Relaxed point defects in ZrN4TiZn2 (Pc)

Each is one defect in a periodic cell, named by the atoms that it adds and removes. Nearby atoms may have rearranged, and its site needn't be the most stable one. Unless it was free, the lattice is the bulk crystal's, which may come from another functional.

Zn in place of one Zr atom (N160Ti40Zn81Zr39, charge -2), relaxed in r2SCAN:
320
Lattice="-10.4744 6.528 -11.3242 10.5235 6.528 -11.3334 -10.4867 -13.056 -5.6598" pbc="T T T"
N -9.403 -0.822 -26.436
Zr -10.477 0.85 -25.511
N -6.92 -0.751 -24.574
Zn -4.845 5.725 -24.567
N -11.804 -0.827 -24.529
N -6.797 2.39 -24.473
N -4.239 7.422 -23.665
Zn -12.817 -2.447 -23.609
N -9.488 -2.446 -23.592
Zn -7.471 -2.443 -23.576
N -9.406 0.816 -23.61
Ti -7.451 0.811 -23.596
N -4.256 4.025 -23.558
Zn -7.479 4.086 -23.572
Zr -10.469 -0.836 -22.673
Zn -4.868 0.821 -21.754
N -11.782 -2.448 -21.717
Ti -4.875 -2.444 -21.711
N -11.803 0.803 -21.697
N -6.927 0.752 -21.745
Ti -4.861 4.089 -21.697
Zn -4.863 7.335 -21.746
N -1.305 7.332 -21.706
N -1.293 10.593 -21.719
N -6.81 -2.397 -21.642
N -6.797 4.136 -21.636
N -4.297 -0.886 -20.858
Zn -12.818 -4.081 -20.784
N -9.488 -4.089 -20.759
Zn -12.827 -0.813 -20.761
N -9.405 -0.82 -20.774
Ti -7.445 -0.811 -20.762
Zn -2.37 -0.819 -20.799
N -9.491 2.445 -20.762
Zn -2.315 2.419 -20.777
N -4.252 5.64 -20.836
Ti -7.453 5.716 -20.76
Zn -2.327 5.698 -20.756
Zn -2.321 8.959 -20.784
Zn -7.467 -4.094 -20.733
N -14.762 -4.024 -20.728
N -4.268 -4.023 -20.726
Zn -7.47 2.438 -20.735
N -4.261 2.501 -20.727
N -4.267 9.027 -20.725
Zr -10.441 -2.471 -19.81
Zr -10.469 0.841 -19.845
Zr 0.066 4.029 -19.804
Zr 0.024 7.351 -19.836
Zr 0.048 10.586 -19.815
N -1.38 -0.811 -19
Ti -15.362 -4.094 -18.866
N -11.788 -4.077 -18.89
Ti -4.854 -4.076 -18.858
N -1.293 -4.079 -18.89
N -11.807 -0.812 -18.873
Zn -4.859 -0.806 -18.913
N -6.924 -0.75 -18.908
Ti -4.852 2.424 -18.86
N -1.291 2.441 -18.892
Zn -4.869 5.72 -18.912
N -1.312 5.711 -18.875
N -6.929 5.779 -18.908
Ti -4.872 8.963 -18.866
N -1.294 8.966 -18.888
N -17.29 -4.159 -18.815
N -6.795 -4.135 -18.801
N -6.795 2.385 -18.803
N -14.752 -5.641 -17.999
N -4.26 -5.637 -18
Zn -12.824 -2.439 -17.953
N -4.227 0.882 -18.004
N 1.146 0.876 -17.979
N -4.259 7.415 -18.004
Ti -17.973 -5.717 -17.921
Zn -12.831 -5.705 -17.935
N -9.413 -5.707 -17.944
Ti -7.455 -5.716 -17.929
Zn -2.336 -5.689 -17.924
N -14.766 -2.501 -17.897
N -4.25 -2.494 -17.89
N -9.493 -2.44 -17.926
Zn -7.471 -2.44 -17.902
Zn -2.278 -2.307 -17.877
Zn -2.287 0.696 -17.876
Zn -12.832 0.823 -17.936
N -9.413 0.823 -17.941
Ti -7.454 0.809 -17.927
N -4.27 4.024 -17.895
N -9.499 4.091 -17.929
Zn -7.478 4.084 -17.91
Zn -2.323 4.066 -17.948
N 0.997 4.07 -17.923
Zn -2.335 7.335 -17.926
N 1.083 7.343 -17.945
Ti 3.038 7.334 -17.931
Zr -10.448 -4.061 -16.976
Zr 0.005 -3.973 -16.976
Zr -10.479 -0.834 -17.004
Zn 0.696 -0.817 -17.005
Zr 0.018 2.399 -16.981
Zr -10.447 2.476 -16.978
Zr 0.016 5.658 -17.008
Zr 0.048 8.987 -16.982
N -17.436 -5.779 -16.071
N -6.939 -5.784 -16.076
Zn -15.378 -5.714 -16.079
N -11.814 -5.708 -16.05
Zn -4.881 -5.728 -16.08
N -11.796 -2.442 -16.061
N -6.929 0.749 -16.075
Zn -4.863 0.81 -16.085
N -1.307 4.107 -16.053
N -6.939 7.278 -16.079
Zn -4.88 7.343 -16.082
N 3.566 7.274 -16.08
N -1.333 -5.757 -16.031
N -1.379 -2.548 -16
N -17.293 -2.394 -15.967
Ti -15.367 -2.436 -16.033
N -6.807 -2.389 -15.97
Ti -4.865 -2.438 -16.033
N -11.815 0.816 -16.043
N -1.375 0.89 -16.007
N -6.819 4.142 -15.974
Ti -4.883 4.099 -16.037
N 3.69 4.138 -15.977
N -1.318 7.349 -16.043
Zn -2.298 -0.828 -15.262
N -14.769 -7.411 -15.172
N -4.276 -7.424 -15.167
N -14.765 -0.883 -15.164
N -4.249 -0.888 -15.182
N -4.273 5.648 -15.171
Zn -2.351 -7.361 -15.094
Ti -17.971 -7.337 -15.092
Zn -12.845 -7.334 -15.11
N -9.424 -7.349 -15.113
Ti -7.468 -7.343 -15.095
Zn -17.999 -4.084 -15.075
Zn -12.831 -4.082 -15.125
N -9.501 -4.087 -15.095
Zn -7.479 -4.091 -15.071
Zn -2.369 -4.118 -15.1
N 0.984 -4.08 -15.099
N -14.774 -4.025 -15.061
Zn -12.841 -0.81 -15.1
N -9.421 -0.818 -15.109
Ti -7.46 -0.811 -15.095
N 1.137 -0.822 -15.055
Ti 3.072 -0.808 -15.074
Zn -12.829 2.45 -15.119
N -9.505 2.447 -15.093
Zn -7.483 2.438 -15.075
N 0.987 2.43 -15.107
Zn 3.003 2.435 -15.082
N -4.305 2.516 -15.059
Zn -2.359 2.466 -15.108
N -9.425 5.712 -15.11
Ti -7.47 5.721 -15.094
Zn -2.349 5.726 -15.104
N 1.078 5.703 -15.112
Ti 3.034 5.715 -15.099
N -4.313 -4.044 -15.05
Zr -0.026 0.795 -14.251
Zr -10.489 -5.697 -14.168
Zr 0.003 -2.442 -14.213
Zr -10.484 0.838 -14.169
Zr 0.033 4.036 -14.159
Zr 0.013 7.354 -14.18
Zr -10.456 -2.475 -14.137
Zr -10.46 4.07 -14.139
Zn -4.865 -0.805 -13.263
Zn 5.62 5.727 -13.251
Zn -15.385 -7.331 -13.248
N -11.83 -7.335 -13.228
N -6.944 -7.28 -13.243
Zn -4.887 -7.335 -13.243
Ti -15.385 -4.085 -13.203
N -11.807 -4.077 -13.241
Ti -4.892 -4.096 -13.193
N -1.314 -4.108 -13.202
N -11.822 -0.813 -13.21
N -6.933 -0.75 -13.244
N -1.321 -0.813 -13.221
N 3.579 -0.748 -13.219
N -11.804 2.447 -13.223
Ti -4.891 2.443 -13.199
Ti 5.619 2.44 -13.207
N -1.314 2.467 -13.215
Zn -4.888 5.727 -13.247
N -1.324 5.724 -13.215
N -6.948 5.779 -13.241
N 3.561 5.779 -13.247
N -6.828 -4.144 -13.133
N -6.826 2.389 -13.137
N 3.684 2.389 -13.148
Zn -12.85 -8.973 -12.307
N -9.518 -8.965 -12.266
Zn -12.854 -5.704 -12.285
N -9.434 -5.715 -12.279
Ti -7.48 -5.725 -12.258
Zn -2.353 -5.722 -12.258
N -14.779 -5.636 -12.344
N -4.277 -5.646 -12.332
Zn -12.835 -2.449 -12.284
N -9.512 -2.446 -12.26
Zn -2.34 -2.441 -12.309
N 0.981 -2.444 -12.282
Zn -12.841 0.817 -12.26
N -9.43 0.817 -12.276
Ti -7.473 0.806 -12.263
Zn -2.346 0.813 -12.308
N 1.067 0.821 -12.292
Ti 3.019 0.814 -12.265
N -4.273 0.891 -12.347
N -9.517 4.089 -12.259
Zn -2.346 4.096 -12.287
N 0.989 4.084 -12.274
Zn 8.157 4.095 -12.288
N -14.796 -9.03 -12.242
Zn -7.5 -8.969 -12.24
N -4.287 -9.033 -12.23
N -4.285 -2.5 -12.234
Zn -7.493 -2.44 -12.242
N -4.292 4.033 -12.231
N 6.212 4.029 -12.235
Zn -7.499 4.09 -12.242
Zn 3.006 4.085 -12.25
Zr 0.017 -0.834 -11.373
Zr -10.518 -7.369 -11.326
Zr -10.466 -4.079 -11.288
Zr 0.035 -4.047 -11.343
Zr -10.493 -0.845 -11.333
Zr -10.466 2.477 -11.309
Zr 0.032 2.453 -11.342
Zr -10.501 5.723 -11.338
Zr 0.005 5.683 -11.349
N -11.835 -8.98 -10.437
Ti -4.892 -8.963 -10.369
N -6.951 -5.784 -10.407
N -11.841 -5.706 -10.416
Zn -4.894 -5.718 -10.409
N -11.81 -2.451 -10.391
Ti -4.886 -2.433 -10.375
N -1.311 -2.447 -10.401
N -6.945 0.747 -10.412
N 3.553 0.749 -10.413
Zn -4.885 0.809 -10.425
N -1.333 0.815 -10.395
Ti -4.893 4.095 -10.372
N -1.316 4.092 -10.401
Ti 5.607 4.085 -10.374
N -6.826 -8.917 -10.307
N -6.822 -2.39 -10.309
N -6.829 4.139 -10.308
N 3.672 4.134 -10.314
N -4.274 -7.415 -9.509
Zn -2.339 -4.085 -9.468
N -4.276 -0.884 -9.511
Zn -2.35 -0.81 -9.463
N 1.066 -0.819 -9.454
Zn -2.349 2.443 -9.477
Zn -12.845 -10.586 -9.441
N -9.529 -10.599 -9.428
Zn -7.514 -10.615 -9.413
N -9.448 -7.347 -9.442
Ti -7.492 -7.341 -9.423
N -9.523 -4.103 -9.428
Zn -7.508 -4.092 -9.412
N -4.282 -4.021 -9.407
N -9.432 -0.825 -9.443
Ti -7.476 -0.813 -9.43
N -9.518 2.437 -9.427
Zn -7.499 2.437 -9.411
N 0.979 2.442 -9.442
Zn 2.996 2.436 -9.414
N -4.294 2.504 -9.407
Zr 0.03 -2.464 -8.496
Zr -0.004 0.84 -8.518
Zr 0.023 4.054 -8.49
Zr -10.5 -8.954 -8.41
Zr -10.534 -5.744 -8.449
N -6.939 -7.278 -7.583
Zn -4.89 -7.332 -7.586
N -1.315 -4.078 -7.566
Zn -4.891 -0.802 -7.586
N -1.338 -0.808 -7.557
N -6.95 -0.749 -7.579
N -1.325 2.446 -7.586
N -6.803 -4.114 -7.491
Ti -4.876 -4.077 -7.544
N -6.834 2.385 -7.478
Ti -4.899 2.436 -7.547
N 3.667 2.389 -7.48
N -4.281 -5.634 -6.677
N -4.285 0.892 -6.677
N -9.451 -12.234 -6.607
N -9.47 -9.024 -6.63
Zn -7.472 -8.994 -6.59
Ti -7.442 -5.697 -6.609
N -4.288 -2.491 -6.566
Zn -7.511 -2.442 -6.577
Zn -2.345 -2.43 -6.628
Zn -2.361 0.829 -6.614
N 1.052 0.824 -6.621
Ti 3.007 0.81 -6.605
Zr -0.008 -0.823 -5.679
Zr 0.013 2.486 -5.632
Zn -4.896 -5.713 -4.752
Zn -4.897 0.815 -4.751
N -6.949 -5.775 -4.744
Ti -4.898 -2.433 -4.706
N -1.324 -2.441 -4.734
N -1.347 0.818 -4.722
N -4.291 -0.883 -3.843
Zn -2.367 -0.795 -3.771
N -4.298 -4.019 -3.734
Zr -0.008 0.865 -2.835
N -1.355 -0.812 -1.885
